Relaxed structures from a DFT study of the aqueous cleavage of the Ti-O bond of Ti(OH)3-OTi(OH)3 (a cluster model of TiO2) by NH3; 3 further explicit waters

They can include metastable forms and fragments. Learned potentials proposed many of the starting structures.

The reactants' complex (15 H, 1 N, 10 O and 2 Ti atoms, singlet), relaxed in B3LYP-D4 in a continuum of water:
28
pbc="F F F"
O 0.975 1.859 -0.575
Ti -0.743 2.228 -0.031
O -0.765 2.221 1.787
O -1.297 3.894 -0.592
O -1.776 0.929 -0.683
Ti -1.806 -0.946 -0.779
O -3.569 -1.518 -0.859
O -0.984 -1.608 0.553
O -0.844 -1.48 -2.317
N 2.141 0.169 1.385
O -0.346 -0.272 2.775
O 1.389 0.061 -2.543
O 1.612 -2.323 0.153
H 1.142 1.229 -1.331
H -0.664 1.355 2.263
H -1.471 4.129 -1.517
H -3.949 -2.167 -0.247
H 2.149 -0.756 0.899
H -1.301 -1.434 -3.172
H 1.819 0.894 0.707
H 1.448 0.106 2.151
H 3.068 0.399 1.753
H -0.75 -0.651 3.569
H -0.649 -0.831 2.004
H 0.605 -0.546 -2.479
H 2.154 -0.492 -2.324
H 0.643 -2.124 0.252
H 1.767 -2.324 -0.803

The products' complex (15 H, 1 N, 10 O and 2 Ti atoms, singlet), relaxed in B3LYP-D4 in a continuum of water:
28
pbc="F F F"
O -0.527 -2.342 1.823
Ti -0.041 -0.652 2.502
O -0.302 -0.604 4.336
O 1.779 -0.279 2.105
O -0.987 0.494 1.685
Ti 1.053 0.949 -1.479
O 2.12 1.733 -2.737
O 0.34 1.9 -0.126
O 0.828 -0.811 -1.747
N -0.781 1.314 -2.594
O -1.207 -2.223 -0.809
O -2.631 0.131 -0.454
O 2.715 0.598 -0.164
H -0.146 -3.143 2.217
H -0.899 0.019 4.779
H 2.457 -0.719 2.641
H 2.361 2.674 -2.698
H -0.187 1.434 0.589
H 0.078 -1.379 -1.386
H -1.567 0.943 -2.044
H -0.96 2.311 -2.74
H -0.8 0.863 -3.512
H -1.846 -1.475 -0.762
H -0.96 -2.373 0.138
H -2.112 0.299 0.375
H -3.561 0.12 -0.183
H 2.402 0.246 0.733
H 3.381 -0.028 -0.489

An intermediate (15 H, 1 N, 10 O and 2 Ti atoms, singlet), relaxed in B3LYP-D4 in a continuum of water:
28
pbc="F F F"
O 0.944 -3.073 -1.666
Ti 0.222 -1.786 -0.589
O -1.653 -1.805 -0.706
O 0.761 -2.009 1.174
O 0.694 -0.174 -1.039
Ti 0.838 1.647 -0.332
O 0.614 2.305 1.42
O 1.329 2.769 -1.445
O -1.272 1.772 -0.589
N 2.842 0.961 0.283
O -0.192 0.047 2.828
O -2.341 0.197 -2.514
O -2.435 0.149 1.196
H 1.502 -2.912 -2.443
H -2.135 -2.647 -0.726
H 0.81 -2.887 1.584
H 0.843 3.2 1.71
H 2.763 0.222 0.987
H -1.745 1.275 0.141
H 3.378 0.57 -0.496
H 3.407 1.707 0.695
H -1.607 1.324 -1.412
H 0.225 -0.671 2.301
H 0.167 0.883 2.452
H -2.151 -0.598 -1.961
H -1.814 0.072 -3.318
H -2.282 -0.617 0.6
H -1.711 0.082 1.866

An intermediate (15 H, 1 N, 10 O and 2 Ti atoms, singlet), relaxed in B3LYP-D4 in a continuum of water:
28
pbc="F F F"
O 0.98 2.39 -1.432
Ti -0.548 1.868 -0.474
O -0.482 2.583 1.257
O -1.949 2.263 -1.295
O -0.488 -0.043 -0.168
Ti 0.607 -1.146 1.151
O -0.505 -2.597 1.041
O 0.484 0.227 2.353
O 2.049 -1.288 0.083
N 1.691 -2.177 2.785
O -1.922 -1.489 -1.852
O 3.195 0.889 -0.975
O -3.507 0.555 -2.697
H 0.935 2.789 -2.314
H -1.234 3.029 1.676
H -2.964 1.243 -2.229
H -1.313 -2.699 1.57
H 0.119 1.116 2.122
H 2.529 -0.488 -0.282
H 2.508 -1.644 3.093
H 1.096 -2.312 3.608
H 2.024 -3.103 2.503
H -2.563 -0.824 -2.213
H -2.464 -2.142 -1.383
H 2.42 1.485 -1.148
H 3.753 1.372 -0.347
H -3.418 0.758 -3.64
H -1.031 -0.616 -0.794
